Relaxed structures from a DFT study of N on O's site in amorphous Ga-Zn oxide (Ga:Zn = 5:1)

They can include metastable forms and reference structures, such as a clean host or a free molecule. Learned potentials proposed many of the starting structures, and made any amorphous part.

A periodic cell (Ga60NO101Zn12, charge -1), relaxed in HSE06:
174
Lattice="12.803 0 0 0 12.803 0 0 0 12.803" pbc="T T T"
O 0.383 2.075 0.057
O 2.425 8.153 0.11
O 7.651 9.267 0.068
Zn 11.813 10.61 0.084
Ga 2.39 9.942 0.236
Ga 9.553 3.129 0.297
Ga 3.944 7.21 0.396
O 10.14 1.428 0.463
O 5.323 0.227 0.621
O 7.589 6.301 0.599
O 9.015 11.777 0.609
Ga 2.105 2.158 0.767
O 11.019 4.237 0.791
O 12.639 7.248 0.88
O 10.477 9.262 0.859
O 5.535 4.191 1.048
Ga 7.137 12.458 0.951
Ga 5.835 2.101 1.166
Ga 7.027 7.923 1.186
O 11.938 12.224 1.315
O 2.277 0.344 1.379
O 1.083 10.489 1.448
O 3.846 10.505 1.402
O 8.338 3.581 1.614
Zn 1.152 5.896 1.554
O 5.228 8.013 1.631
Ga 8.726 10.135 1.642
Ga 3.964 12.346 1.61
Ga 7.084 4.957 1.722
O 3.106 6.112 1.846
Ga 10.187 12.691 1.778
O 7.322 1.267 2.018
Ga 11.449 8.093 1.97
O 4.358 2.226 2.23
O 1.91 3.314 2.189
Zn 3.82 4.153 2.238
Ga 0.755 12.347 2.224
O 6.989 11.156 2.264
Ga 10.961 5.003 2.493
O 8.14 8.583 2.553
O 10.327 6.776 2.747
Ga 4.454 9.262 2.787
O 12.719 5.271 2.929
O 9.832 11.05 2.862
Ga 8.661 2.328 3.008
Ga 1.248 9.586 3.088
O 9.973 0.99 3.231
O 0.101 1.106 3.175
O 7.332 5.76 3.291
O 2.775 8.613 3.337
O 4.578 12.568 3.338
O 12.514 8.66 3.385
O 10.153 3.787 3.539
Ga 3.422 6.621 3.65
Ga 1.237 2.49 3.69
Ga 9.05 7.609 3.846
O 1.23 11.351 3.8
Ga 4.357 1.488 3.906
O 4.34 4.964 3.933
Ga 6.173 11.637 3.862
O 4.917 7.632 4.239
O 5.179 10.112 4.289
Ga 11.389 0.852 4.47
O 2.793 2.144 4.633
Ga 6.363 6.51 4.583
Ga 9.788 10.637 4.616
Ga 0.334 5.195 4.702
O 1.947 6.138 4.728
O 8.203 2.662 4.779
O 10.186 8.819 4.864
O 5.432 2.491 4.996
O 0.468 3.418 5.088
O 6.589 0.05 5.157
O 7.867 7.425 5.216
Ga 9.798 3.511 5.319
Zn 11.994 8.04 5.259
O 8.063 10.674 5.31
O 10.846 11.949 5.361
Ga 1.438 12.218 5.391
Ga 4.784 4.161 5.537
O 0.079 0.624 5.665
O 10.93 2.135 5.757
O 11.994 6.109 5.772
Ga 4.564 9.023 5.767
O 3.056 0.025 5.87
Ga 6.983 1.825 5.901
O 5.821 5.587 6.083
O 0.945 8.437 6.195
Ga 2.097 6.99 6.338
Zn 7.848 8.987 6.287
Ga 3.05 1.973 6.546
O 9.662 4.8 6.554
O 3.808 7.506 6.58
O 3.364 10.21 6.633
Ga 7.38 11.88 6.621
Ga 12.62 2.334 6.657
O 0.685 11.226 6.792
O 3.578 3.781 6.86
O 5.984 8.657 7.031
Ga 11.789 12.036 6.957
O 8.043 0.717 7.122
Ga 1.685 9.766 7.231
Ga 3.997 12.069 7.238
O 6.608 3.121 7.281
Ga 11.291 5.34 7.436
O 5.687 11.393 7.373
O 1.492 1.82 7.507
Ga 5.484 6.786 7.501
O 4.411 1.203 7.606
Zn 8.065 4.465 7.745
O 12.27 3.766 7.815
O 1.744 6.109 7.873
O 7.931 10.462 7.931
O 12.096 0.639 8.187
O 7.195 6.18 8.209
O 10.93 10.998 8.29
O 11.95 6.984 8.369
Zn 3.176 4.815 8.467
Ga 5.528 2.333 8.554
O 9.482 8.286 8.565
Ga 6.153 9.999 8.554
O 2.826 11.957 8.733
Ga 1.228 0.364 8.773
O 9.02 3.006 8.789
Ga 8.464 1.257 8.876
Ga 0.841 7.263 8.939
Ga 9.455 10.133 8.927
O 4.438 6.303 8.954
O 1.382 9.099 8.954
O 10.214 5.37 9.12
Ga 7.945 7.442 9.23
Zn 0.433 3.201 9.431
O 6.694 1.279 9.526
Ga 10.585 7.101 9.66
O 6.57 8.536 9.652
Ga 11.281 12.392 9.661
O 0.343 11.824 9.76
N 9.555 0.254 9.928
O 4.54 3.206 9.884
O 2.065 4.152 9.946
Ga 10.096 3.768 10.032
O 1.488 1.57 10.143
O 5.349 10.7 10.129
Ga 1.129 10.333 10.346
Ga 3.838 11.7 10.297
Ga 3.124 2.205 10.583
Ga 5.092 6.516 10.623
O 1.123 6.854 10.717
O 9.156 10.25 10.732
O 4.233 0.592 10.813
O 11.758 3.39 10.778
O 8.806 7.064 10.805
O 6.228 5.141 11.029
Ga 6.048 0.842 11.194
O 11.251 7.837 11.167
Ga 2.052 5.336 11.303
Zn 6.277 9.424 11.415
O 2.645 10.797 11.376
Ga 9.109 12.037 11.422
O 9.058 3.921 11.558
O 11.206 11.984 11.589
Zn 8.003 5.536 11.653
O 5.138 7.856 11.844
O 0.367 9.617 11.84
Ga 5.09 3.924 11.858
O 3.784 5.646 11.87
Zn 9.5 8.665 11.881
O 7.256 12.442 11.864
Ga 0.11 7.788 11.974
O 6.172 2.408 12.168
O 3.311 2.848 12.33
Zn 11.86 0.757 12.497
Ga 12.412 3.705 12.486
O 0.965 4.889 12.675
